Relaxed structures: amorphous SiO2/HfO2 with an oxide layer of 50% Sc and 50% Ti

Each slab has the added oxide between SiO2 below and HfO2 above. Learned potentials melted, quenched and relaxed it. DFT then relaxed only its middle, for up to 12 steps.

A slab (Hf24O110Sc4Si24Ti4), relaxed in r2SCAN:
166
Lattice="10.5 0 0 0 10.5 0 0 0 29" pbc="T T F"
O 10.183 8.895 5.189
O 0.717 1.18 5.412
O 10.373 3.712 5.538
O 9.416 6.224 5.46
O 7.665 4.291 5.809
O 4.187 0.811 5.907
Si 0.645 10.102 5.884
O 5.076 3.48 5.952
Si 9.2 7.764 5.955
O 7.568 8.087 6.009
O 2.205 9.547 6.04
O 2.51 2.918 6.089
Si 9.216 4.729 6.114
Si 0.905 2.618 6.215
O 4.89 8.663 6.362
Si 3.995 2.358 6.481
O 5.842 6.102 6.519
Si 6.223 4.49 6.557
Si 3.746 9.859 6.58
Si 6.169 7.696 6.817
O 10.27 10.38 7.217
O 9.73 7.758 7.49
O 9.373 4.705 7.744
O 0.59 2.769 7.835
O 4.166 2.169 8.101
O 6.368 3.982 8.085
Si 9.988 9.17 8.231
O 3.679 10.112 8.2
O 6.127 0.39 8.382
O 6.428 7.874 8.441
Si 10.389 3.931 8.756
O 3.766 4.726 8.755
Si 4.596 0.791 8.863
O 0.977 9.071 8.851
O 8.571 9.499 8.908
O 1.131 4.91 9.124
Si 7.481 0.163 9.317
Si 5.263 4.325 9.278
O 8.259 1.574 9.405
O 2.554 7.041 9.411
Si 2.567 5.417 9.627
Si 6.588 7.031 9.819
O 5.756 5.696 9.961
O 8.144 6.658 10.038
Si 1.451 8.052 9.992
O 9.829 3.465 10.154
O 0.094 7.293 10.448
O 4.393 0.83 10.452
O 5.213 3.251 10.493
Si 8.97 2.23 10.713
O 7.069 10.345 10.883
O 6.135 7.945 11.091
O 2.815 5.181 11.203
Si 9.188 7.09 11.172
O 1.983 8.913 11.268
O 9.857 1.168 11.54
Si 4.621 2.084 11.472
O 7.869 2.953 11.647
Si 7.081 9.024 11.812
O 8.632 8.489 11.874
O 3.288 2.429 12.277
O 9.274 5.968 12.326
O 5.772 1.718 12.601
Sc 2.601 4.189 12.797
Si 1.891 8.517 12.825
Si 7.111 2.578 12.997
O 0.925 7.258 13.039
Sc 10.04 0.363 13.288
Si 10.47 5.978 13.424
O 3.349 8.117 13.406
O 6.572 9.244 13.354
O 0.795 4.61 13.47
O 6.495 3.917 13.719
O 1.278 9.8 13.662
O 8.18 1.821 13.963
O 8.819 9.847 14.616
O 3.621 4.379 14.658
Si 7.282 9.457 14.802
O 9.854 6.418 14.877
O 0.088 1.178 15.139
Ti 5.539 4.469 15.113
Ti 3.689 7.789 15.143
O 5.019 6.476 15.251
O 3.646 9.857 15.424
O 6.68 0.307 15.583
Sc 1.672 10.488 15.649
O 2.251 6.903 15.694
Hf 8.738 1.248 15.847
O 7.134 8.258 15.855
Hf 4.71 0.952 16.078
O 2.794 1.727 16.108
O 5.177 2.992 16.198
O 6.935 5.197 16.201
Sc 2.717 3.744 16.291
O 0.794 4.57 16.424
Hf 0.438 6.663 16.414
O 0.447 8.856 16.501
O 8.575 2.993 16.656
Hf 6.1 6.989 16.904
O 4.347 8.088 17.061
O 9.281 0.405 17.812
O 4.993 0.328 17.893
Hf 7.585 4.116 17.934
O 9.223 5.546 17.924
O 2.209 10.078 18.178
Hf 0.346 4.016 18.311
O 2.332 4.777 18.286
O 5.798 5.3 18.263
Hf 0.097 9.321 18.384
Ti 3.901 9.127 18.522
O 1.065 2.248 18.587
O 0.679 7.245 18.651
O 6.918 2.398 18.86
O 5.915 7.804 18.961
O 8.997 8.393 19.116
O 9.171 3.27 19.259
O 3.155 7.878 19.494
Hf 8.879 1.315 19.577
Hf 2.273 1.127 19.653
Hf 5.514 1.266 19.665
O 3.83 2.33 19.657
Hf 2.258 6.158 19.676
Hf 9.298 6.583 19.672
Ti 5.694 6.253 19.808
O 0.316 0.089 20.106
O 7.498 5.538 20.115
O 7.336 0.217 20.214
O 0.411 5.21 20.163
O 3.989 10.282 20.186
O 4.042 5.414 20.266
O 2.169 1.221 21.822
O 5.668 1.219 21.822
O 9.175 1.223 21.824
O 2.167 6.471 21.82
O 5.672 6.468 21.818
O 9.179 6.473 21.821
O 2.165 3.943 22.019
O 5.668 3.941 22.015
O 9.169 3.944 22.015
O 2.17 9.194 22.022
O 5.669 9.191 22.016
O 9.171 9.194 22.02
Hf 0.418 5.061 22.305
Hf 3.916 5.056 22.301
Hf 7.417 5.056 22.303
Hf 0.42 10.309 22.308
Hf 3.918 10.307 22.307
Hf 7.418 10.306 22.307
Hf 2.165 2.471 23.407
Hf 5.665 2.47 23.407
Hf 9.168 2.473 23.407
Hf 2.169 7.72 23.407
Hf 5.669 7.717 23.405
Hf 9.172 7.722 23.409
O 0.419 1.179 23.78
O 3.917 1.174 23.78
O 7.414 1.175 23.779
O 0.415 3.621 23.834
O 3.917 3.615 23.828
O 7.417 3.617 23.83
O 0.419 6.427 23.781
O 3.92 6.422 23.774
O 7.419 6.424 23.774
O 0.421 8.87 23.837
O 3.921 8.864 23.832
O 7.417 8.866 23.833

A slab (Hf24O110Sc4Si24Ti4), relaxed in r2SCAN:
166
Lattice="10.5 0 0 0 10.5 0 0 0 29" pbc="T T F"
O 1.71 0.561 5.309
O 2.025 3.406 5.436
O 8.828 3.955 5.747
O 2.77 6.049 5.698
O 9.518 6.581 5.688
O 4.935 7.755 5.811
O 2.35 8.626 5.816
O 10.242 9.147 5.782
Si 1.447 2 6.029
O 10.325 1.927 6.152
Si 1.227 9.735 6.152
O 7.623 1.511 6.257
Si 3.375 7.465 6.267
Si 2.111 4.739 6.412
O 7.717 8.217 6.363
Si 8.882 2.516 6.524
Si 9.522 5.212 6.531
Si 9.323 7.994 6.471
Si 6.15 8.318 6.783
O 0.576 4.932 6.91
O 5.924 9.937 6.875
Si 6.875 0.625 7.423
O 2.175 1.933 7.487
O 3.033 4.495 7.708
O 1.116 10.161 7.741
O 8.635 5.38 7.898
O 3.365 7.484 7.892
O 9.944 7.774 7.977
O 8.842 2.826 8.122
O 5.944 7.46 8.163
O 8.086 10.448 8.268
O 5.98 1.523 8.415
Si 1.67 0.915 8.639
Si 8.258 4.146 8.874
Si 4.543 7.228 8.981
O 6.67 3.954 9.097
O 0.163 1.372 9.157
Si 9.213 0.598 9.349
Si 3.265 4.441 9.284
Si 9.95 8.188 9.518
Si 5.742 2.674 9.564
O 4.195 3.145 9.6
O 4.146 5.777 9.638
O 2.406 0.138 9.862
O 1.766 4.252 9.873
O 9.591 9.657 9.939
O 9.389 4.26 10.082
O 4.666 8.268 10.227
O 0.936 8.12 10.348
O 8.412 1.413 10.438
O 9.243 7.131 10.521
Si 0.39 4.206 10.771
Si 1.683 9.63 10.962
O 6.144 2.258 11.074
O 0.547 5.58 11.642
Si 10.44 7.039 11.642
O 0.532 2.942 11.746
Si 7.508 1.652 11.755
Si 4.362 8.522 11.817
O 2.753 8.807 11.842
O 0.766 10.309 12.032
O 4.94 9.858 12.484
O 7.239 0.327 12.596
O 4.655 7.153 12.638
O 8.386 2.606 12.704
O 10.365 7.78 13
Ti 10.133 2.436 13.253
Si 6.06 10.331 13.623
Sc 1.196 9.153 13.737
O 3.489 5.101 13.939
Si 3.887 6.663 13.992
O 2.573 7.596 14.167
O 0.305 1.089 14.347
O 10.212 3.839 14.327
O 6.499 8.999 14.359
O 5.666 1.071 14.64
O 2.828 2.697 14.776
O 2.623 10.173 14.855
Ti 1.882 1.23 15.329
Si 3.117 4.213 15.273
O 4.599 7.006 15.421
O 7.599 3.068 15.579
Ti 9.048 4.107 15.721
O 0.838 8.51 15.681
O 8.549 5.813 15.941
O 4.545 4.12 16.131
O 1.857 4.822 16.09
Sc 6.243 8.217 16.114
Hf 2.916 8.331 16.12
Hf 5.798 2.388 16.17
Sc 9.672 7.686 16.261
O 8.183 8.915 16.43
O 4.614 9.378 16.397
O 1.583 1.133 17.074
O 9.803 3.93 17.463
O 4.114 1.8 17.607
O 6.622 1.189 17.676
O 2.746 6.915 17.671
O 6.475 3.858 17.834
O 6.404 6.558 17.812
O 10.051 6.489 17.908
Hf 1.207 5.1 18.017
O 10.133 9.113 17.958
O 2.698 9.522 18.006
O 9.809 1.044 18.059
O 6.39 9.237 18.098
Hf 8.262 10.161 18.12
Hf 4.873 5.058 18.198
Sc 8.151 5.22 18.213
Hf 4.685 10.356 18.195
O 3.043 4.318 18.327
Ti 0.98 10.421 18.397
Hf 6.541 2.44 19.445
Hf 9.873 2.493 19.411
Hf 3.13 2.578 19.358
O 1.077 3.54 19.363
Hf 6.399 7.75 19.501
Hf 10.008 7.732 19.528
Hf 2.833 7.863 19.495
O 8.241 3.63 19.594
O 8.255 8.83 19.646
O 4.866 3.636 19.746
O 4.591 8.865 19.674
O 1.333 1.068 19.82
O 1.259 6.312 19.846
O 4.72 6.333 19.831
O 8.089 1.044 19.903
O 4.739 1.078 19.92
O 8.181 6.342 19.875
O 1.151 8.931 19.861
O 9.96 7.449 21.548
O 2.962 2.2 21.557
O 6.462 2.207 21.563
O 9.955 2.204 21.551
O 2.97 7.448 21.553
O 6.477 7.455 21.556
O 9.965 4.921 21.749
O 2.969 10.173 21.745
O 9.963 10.176 21.741
O 2.967 4.921 21.753
O 6.466 4.927 21.759
O 6.467 10.177 21.752
Hf 1.214 0.788 22.03
Hf 4.717 0.791 22.043
Hf 8.214 0.795 22.037
Hf 1.216 6.034 22.035
Hf 4.717 6.039 22.042
Hf 8.219 6.043 22.038
Hf 2.962 3.45 23.145
Hf 6.464 3.457 23.149
Hf 9.962 3.451 23.141
Hf 2.968 8.702 23.135
Hf 6.472 8.704 23.141
Hf 9.967 8.703 23.131
O 1.207 2.154 23.506
O 4.71 2.157 23.519
O 8.215 2.162 23.515
O 1.216 7.406 23.501
O 4.722 7.407 23.512
O 8.226 7.411 23.514
O 1.214 4.598 23.569
O 4.711 4.6 23.573
O 8.216 4.605 23.57
O 1.218 9.848 23.556
O 4.717 9.848 23.565
O 8.22 9.854 23.563

A slab (Hf24O110Sc4Si24Ti4), relaxed in r2SCAN:
166
Lattice="10.5 0 0 0 10.5 0 0 0 29" pbc="T T F"
O 8.546 9.016 5.291
O 9.991 1.163 5.488
O 8.214 6.169 5.521
O 1.482 3.083 5.916
O 9.409 3.753 5.934
Si 9.007 10.452 6.043
O 6.736 4.058 6.117
Si 7.879 7.685 6.054
O 2.165 5.665 6.2
O 6.249 7.796 6.21
O 7.59 0.715 6.259
Si 10.462 2.546 6.277
Si 8.198 4.75 6.364
O 4.088 3.887 6.537
O 3.49 7.952 6.503
Si 2.477 4.132 6.684
O 5.176 10.099 6.726
Si 4.969 8.501 6.948
Si 2.273 7.023 7.098
O 0.841 7.789 7.147
Si 5.566 3.624 7.165
Si 6.334 0.602 7.278
O 9.816 9.944 7.368
O 5.664 2.043 7.478
O 8.616 7.689 7.492
O 10.492 2.224 7.86
Si 10.016 8.405 7.869
O 8.33 4.993 7.98
O 2.137 4.033 8.269
O 4.992 8.235 8.537
O 6.987 0.029 8.643
O 5.89 4.426 8.564
O 2.608 6.528 8.623
O 2.107 1.29 8.751
Si 1.287 2.692 8.793
Si 7.31 4.896 9.244
O 9.948 8.008 9.456
O 2.983 9.575 9.544
O 7.563 6.422 9.814
Si 4.311 8.745 9.893
Si 2.234 0.374 10.085
Si 2.856 6.339 10.195
Si 6.839 10.167 10.238
Si 8.623 7.546 10.321
O 0.997 3.008 10.351
O 7.541 3.926 10.51
O 3.557 4.914 10.523
O 7.772 8.888 10.565
O 5.316 9.765 10.608
O 3.897 7.465 10.755
O 0.903 10.385 10.886
O 1.449 6.502 10.957
O 2.88 1.392 11.188
O 7.272 0.655 11.45
Si 1.78 2.515 11.702
O 9.171 7.094 11.813
O 5.337 3.619 12.008
Si 6.92 4.056 12.028
Si 3.951 4.425 12.017
Ti 0.317 6.208 12.323
O 0.293 4.472 12.377
Si 0.651 0.105 12.509
O 6.926 5.596 12.51
O 2.723 3.502 12.568
O 0.695 1.787 12.706
O 9.668 10.002 12.726
Ti 7.88 10.169 12.915
O 3.902 5.728 12.982
O 7.734 3.173 13.076
O 6.89 8.629 13.426
O 1.772 10.002 13.47
Hf 7.866 6.822 13.689
O 1.286 6.866 13.757
Sc 0.067 3.771 14.222
O 9.496 5.71 14.237
Ti 2.933 6.171 14.425
O 7.892 0.513 14.49
O 3.619 7.774 14.821
Sc 7.495 2.606 14.916
O 9.069 8.225 14.978
Sc 5.543 8.207 15.19
Sc 2.548 9.6 15.22
O 6.696 6.546 15.306
O 4.6 10.151 15.337
O 9.39 2.796 15.407
O 1.527 2.745 15.505
O 3.652 4.733 15.477
O 1.276 5.193 15.577
O 10.484 0.192 15.713
Hf 10.462 6.891 15.691
O 1.195 8.403 16.043
Ti 8.935 9.87 15.968
Si 2.344 4.033 16.141
O 6.144 1.721 16.201
O 6.919 3.977 16.347
Si 5.659 0.239 16.385
O 6.825 9.522 16.381
Hf 0.089 1.896 16.865
Hf 6.361 5.681 17.248
O 5.143 7.549 17.155
O 9.558 6.01 17.274
O 8.551 0.981 17.36
O 2.71 10.284 17.395
O 9.45 8.899 17.542
O 2.499 3.658 17.662
O 5.362 0.138 17.996
O 10.061 3.418 18.022
Hf 7.056 2.561 18.055
O 1.97 7.269 18.101
Hf 1.173 9.128 18.063
Si 9.36 4.785 18.409
O 7.384 6.999 18.418
Hf 6.31 8.73 18.352
O 0.411 0.691 18.481
O 4.802 5.422 18.541
O 7.736 4.465 18.596
O 5.311 2.715 18.825
Hf 3.557 7.047 19.182
Hf 3.675 0.138 19.253
Hf 9.168 0.197 19.337
Hf 3.656 3.726 19.296
Hf 9.219 7.45 19.306
O 4.861 8.729 19.597
O 7.852 1.729 19.736
O 9.859 5.605 19.689
O 7.792 9.122 19.732
O 2.802 1.882 19.756
O 10.409 8.947 19.767
O 2.445 9.134 19.751
O 2.631 5.418 19.882
O 3.705 0.202 21.429
O 8.957 0.204 21.438
O 3.704 3.706 21.431
O 8.954 3.707 21.438
O 3.706 7.205 21.429
O 8.957 7.203 21.436
O 1.178 0.209 21.629
O 6.43 0.211 21.628
O 1.176 3.709 21.626
O 6.429 3.71 21.629
O 1.179 7.208 21.628
O 6.43 7.21 21.63
Hf 2.292 1.96 21.913
Hf 7.544 1.96 21.921
Hf 2.293 5.459 21.914
Hf 7.544 5.46 21.922
Hf 2.294 8.959 21.914
Hf 7.545 8.96 21.922
Hf 4.957 0.208 23.014
Hf 10.209 0.208 23.021
Hf 4.957 3.708 23.015
Hf 10.209 3.708 23.02
Hf 4.957 7.209 23.016
Hf 10.209 7.208 23.02
O 0.855 1.96 23.442
O 3.662 1.957 23.384
O 6.103 1.959 23.442
O 8.914 1.96 23.393
O 0.857 5.458 23.44
O 3.664 5.46 23.386
O 6.104 5.458 23.443
O 8.915 5.46 23.396
O 0.856 8.96 23.441
O 3.664 8.957 23.387
O 6.104 8.961 23.442
O 8.916 8.956 23.395

A slab (Hf24O110Sc4Si24Ti4), relaxed in r2SCAN:
166
Lattice="10.5 0 0 0 10.5 0 0 0 29" pbc="T T F"
O 1.194 2.421 5.265
O 9.444 0.815 5.624
O 1.853 4.984 5.647
O 3.773 2.955 5.69
O 1.628 7.661 5.743
O 5.391 8.342 5.899
O 7.312 9.922 5.923
O 5.031 0.62 6.039
Si 2.246 3.444 5.982
O 3.962 6.274 5.969
O 1.341 10.381 6.043
Si 0.433 1.247 6.087
O 9.752 8.802 6.213
Si 2.404 6.354 6.338
O 6.418 5.698 6.47
Si 0.856 8.887 6.481
Si 5.823 9.786 6.512
Si 8.786 10.09 6.476
Si 4.861 2.137 6.597
O 6.269 3.005 6.609
Si 5.295 6.881 6.612
Si 6.443 4.4 7.462
O 0.125 1.775 7.59
O 2.088 3.343 7.581
O 2.34 6.485 7.967
O 4.353 1.982 8.148
O 1.108 8.76 8.079
O 5.719 9.681 8.141
O 8.699 10.322 8.091
O 5.27 7.155 8.214
O 5.158 4.375 8.457
O 7.704 4.504 8.493
Si 0.986 2.712 8.57
Si 1.553 7.498 8.98
Si 5.941 8.342 9.07
O 0.121 3.906 9.217
O 7.543 8.162 9.225
Si 4.498 3.139 9.306
O 0.254 6.648 9.379
Si 8.376 9.546 9.453
O 1.573 1.831 9.781
Si 7.839 4.625 10.122
Si 0.159 5.239 10.135
O 3.202 10.316 10.063
O 2.505 7.846 10.223
O 9.774 9.277 10.153
O 3.322 3.76 10.276
O 5.423 2.362 10.398
O 5.121 8.472 10.429
O 7.437 10.36 10.531
O 6.587 5.525 10.63
O 9.169 5.294 10.75
Si 3.596 8.908 10.809
Si 2.208 0.817 10.863
O 7.794 3.163 10.874
O 1.378 5.182 11.207
O 1.009 0.027 11.592
Si 6.434 2.684 11.602
Si 2.898 4.718 11.559
O 4.121 5.783 11.621
Si 10.293 9.518 11.656
Si 5.677 5.487 11.974
O 3.023 1.492 12.1
O 0.218 8.034 12.123
Si 7.499 10.371 12.156
O 3.617 9.194 12.368
O 6.629 1.279 12.487
O 5.854 3.92 12.51
O 9.061 10.19 12.536
O 6.155 6.604 12.995
O 6.639 9.273 13.015
Sc 4.463 0.249 13.21
O 2.724 4.297 13.159
Ti 10.262 7.294 13.709
O 0.354 1.881 13.806
Sc 2.197 2.41 13.777
O 8.455 7.455 13.82
Si 6.859 7.79 13.845
O 3.958 1.873 14.597
O 0.445 5.775 14.704
O 0.393 8.479 14.735
O 4.299 9.951 14.917
O 3.285 6.95 15.017
Hf 2.422 5.291 15.179
O 6.263 7.824 15.316
Hf 10.357 1.98 15.656
O 1.544 3.344 15.718
O 9.059 3.573 15.726
O 8.892 0.545 16.005
Sc 4.357 8.326 15.968
O 1.051 0.353 16.145
Ti 9.678 5.162 16.079
Sc 10.093 9.425 16.218
Hf 4.312 0.991 16.345
O 6.15 0.304 16.56
O 8.372 6.202 16.605
O 2.989 5.092 17.088
Ti 7.679 0.303 17.421
O 3.439 9.81 17.373
O 8.353 8.926 17.476
O 0.242 5.131 17.59
O 2.908 1.899 17.719
O 5.319 2.478 17.65
O 5.471 8.392 17.691
Hf 7.041 7.206 17.84
O 0.293 2.094 17.865
O 7.886 2.126 17.923
O 5.99 5.362 17.907
O 0.5 9.043 17.933
Hf 1.822 3.693 18
Hf 1.644 0.246 18.179
Ti 6.705 3.615 18.307
O 8.526 0.204 19.237
O 8.405 4.048 19.241
O 3.294 7.301 19.193
Hf 4.352 5.698 19.299
O 8.444 7.12 19.286
Hf 4.366 9.045 19.301
Hf 4.309 1.919 19.421
Hf 9.437 2.089 19.363
O 3.264 3.861 19.427
Hf 9.815 5.572 19.418
Hf 9.608 8.901 19.364
O 3.086 0.221 19.676
O 5.622 0.29 19.723
O 0.415 0.32 19.837
O 0.507 3.792 19.794
O 5.8 7.195 19.825
O 5.805 3.562 19.862
O 0.384 7.232 19.883
O 4.551 2.005 21.469
O 9.802 2.006 21.468
O 4.55 5.508 21.468
O 9.8 5.508 21.466
O 4.55 9.005 21.467
O 9.801 9.008 21.466
O 1.829 1.999 21.664
O 7.079 2 21.665
O 1.829 5.498 21.663
O 7.079 5.498 21.666
O 1.829 8.999 21.663
O 7.079 8.999 21.663
Hf 0.717 7.249 21.95
Hf 0.716 0.249 21.952
Hf 5.966 0.248 21.951
Hf 0.716 3.749 21.952
Hf 5.966 3.75 21.953
Hf 5.966 7.249 21.952
Hf 3.302 1.998 23.054
Hf 8.553 2 23.053
Hf 3.301 5.498 23.053
Hf 8.553 5.499 23.052
Hf 3.302 8.998 23.052
Hf 8.552 8.999 23.052
O 4.598 0.251 23.424
O 9.848 0.254 23.425
O 4.597 3.753 23.424
O 9.848 3.754 23.422
O 4.597 7.254 23.425
O 9.848 7.254 23.422
O 2.157 0.248 23.478
O 7.407 0.249 23.476
O 2.156 3.748 23.478
O 7.407 3.749 23.48
O 2.157 7.248 23.476
O 7.407 7.249 23.477

A slab (Hf24O110Sc4Si24Ti4), relaxed in r2SCAN:
166
Lattice="10.5 0 0 0 10.5 0 0 0 29" pbc="T T F"
O 4.05 3.231 5.355
O 6.595 4.036 5.428
O 1.349 4.02 5.608
O 7.47 6.649 5.618
O 6.12 1.372 5.765
O 3.249 5.728 5.838
O 5.039 7.69 5.773
Si 5.555 2.891 5.94
O 9.084 4.483 6.027
O 6.96 9.418 5.975
Si 2.902 4.169 6.088
Si 7.578 5.099 6.192
Si 6.583 7.89 6.255
O 8.576 0.774 6.447
Si 0.034 3.964 6.592
Si 3.808 7.034 6.602
Si 7.029 0.372 6.701
O 2.605 8.134 6.712
O 0.534 10.145 6.944
O 0.008 2.388 6.98
Si 9.966 0.881 7.257
O 5.448 2.96 7.546
Si 1.488 8.949 7.598
O 2.979 3.756 7.679
O 6.995 5.216 7.727
O 0.316 5.029 7.784
O 6.71 7.757 7.879
O 4.504 6.445 7.976
O 0.514 7.755 8.154
O 6.599 0.377 8.325
Si 6.077 6.374 8.446
Si 4.164 3.02 8.503
O 2.411 9.719 8.683
O 9.461 0.794 8.786
Si 0.559 6.25 8.795
O 3.743 1.508 8.912
O 4.768 9.557 9.459
Si 3.47 0.032 9.558
O 1.925 6.124 9.635
O 4.548 3.902 9.82
O 9.83 5.964 9.769
Si 6.177 10.286 9.756
O 5.985 6.112 10.03
Si 9.836 1.092 10.343
O 0.9 1.306 10.495
O 7.164 9.232 10.479
O 5.867 0.992 10.822
O 8.94 2.365 10.928
Si 5.031 5.064 10.857
Si 2.163 5.436 11.074
O 3.358 0.261 11.205
O 9.422 10.271 11.222
O 1.734 3.955 11.288
Si 9.707 6.2 11.323
O 9.028 7.62 11.393
O 3.681 5.789 11.477
Si 8.381 9.092 11.515
Sc 1.95 2.082 11.94
Si 4.688 1.06 11.964
O 9.083 4.909 11.994
O 0.831 6.301 12.003
O 5.948 4.609 12.079
O 3.924 2.413 12.289
Si 9.036 3.287 12.27
O 10.425 2.796 12.97
O 7.99 9.062 13.099
O 5.342 0.397 13.307
O 7.743 3.21 13.265
Si 6.541 4.318 13.557
Si 0.784 6.501 13.74
O 9.942 7.366 13.935
O 1.747 1.402 14.009
O 2.079 7.328 14.076
O 7.14 5.706 14.236
O 4.926 7.49 14.249
Si 9.056 8.69 14.304
O 0.74 5.042 14.394
O 5.408 3.805 14.566
O 9.916 9.98 14.647
Ti 0.736 3.191 14.659
Ti 6.519 7.235 15.018
Ti 5.799 0.669 15.083
Hf 3.424 7.523 15.482
O 8.066 8.289 15.522
Ti 2.465 0.819 15.552
O 4.252 1.461 15.636
O 9.915 2.761 15.637
O 7.263 1.565 15.832
O 2.6 9.435 15.842
O 5.896 9.527 15.836
Sc 9.389 0.877 15.864
O 2.152 2.766 15.988
Sc 4.083 3.815 15.997
O 3.037 5.645 16.101
O 6.017 6.964 16.73
O 0.876 0.652 16.932
O 8.607 0.098 17.545
O 5.675 3.87 17.476
Hf 7.043 9.152 17.538
O 0.75 7.508 17.658
O 3.28 7.667 17.658
O 8.289 3.99 17.775
O 0.653 4.082 17.807
O 3.123 0.6 17.871
Hf 6.966 2.344 17.889
O 3.147 3.921 17.927
Hf 1.9 9.291 17.904
O 6.072 0.513 17.958
Hf 1.807 5.735 17.994
Sc 7.136 5.683 18.036
O 8.234 7.465 17.956
Hf 1.779 2.324 18.098
O 5.626 8.926 19.024
Hf 9.716 7.552 19.246
O 0.345 9.426 19.231
Hf 9.49 0.43 19.348
Hf 4.538 0.479 19.285
O 0.217 2.109 19.33
Hf 4.504 3.995 19.342
Hf 9.655 4.048 19.251
O 5.546 5.794 19.312
Hf 4.377 7.453 19.342
O 5.564 2.307 19.498
O 0.281 5.813 19.477
O 8.201 2.147 19.628
O 2.979 5.792 19.697
O 3.071 9.233 19.708
O 3.021 2.241 19.794
O 8.291 5.663 19.769
O 8.29 9.284 19.784
O 4.17 0.489 21.406
O 9.419 0.49 21.399
O 4.168 3.986 21.407
O 9.417 3.987 21.401
O 4.165 7.484 21.4
O 9.415 7.485 21.395
O 1.64 0.489 21.6
O 6.888 0.485 21.597
O 1.638 3.987 21.601
O 6.887 3.984 21.599
O 1.634 7.487 21.59
O 6.885 7.486 21.589
Hf 2.754 2.238 21.891
Hf 8.003 2.236 21.884
Hf 2.751 5.738 21.884
Hf 8.001 5.736 21.878
Hf 2.751 9.236 21.882
Hf 8.001 9.235 21.876
Hf 0.165 0.485 22.987
Hf 5.416 0.483 22.991
Hf 0.163 3.986 22.99
Hf 5.415 3.985 22.992
Hf 0.163 7.486 22.982
Hf 5.415 7.484 22.984
O 1.308 2.237 23.414
O 4.117 2.239 23.37
O 6.56 2.233 23.41
O 9.366 2.238 23.361
O 1.307 5.739 23.408
O 4.116 5.739 23.362
O 6.559 5.737 23.406
O 9.364 5.741 23.357
O 1.309 9.233 23.407
O 4.118 9.234 23.357
O 6.561 9.232 23.407
O 9.367 9.237 23.352
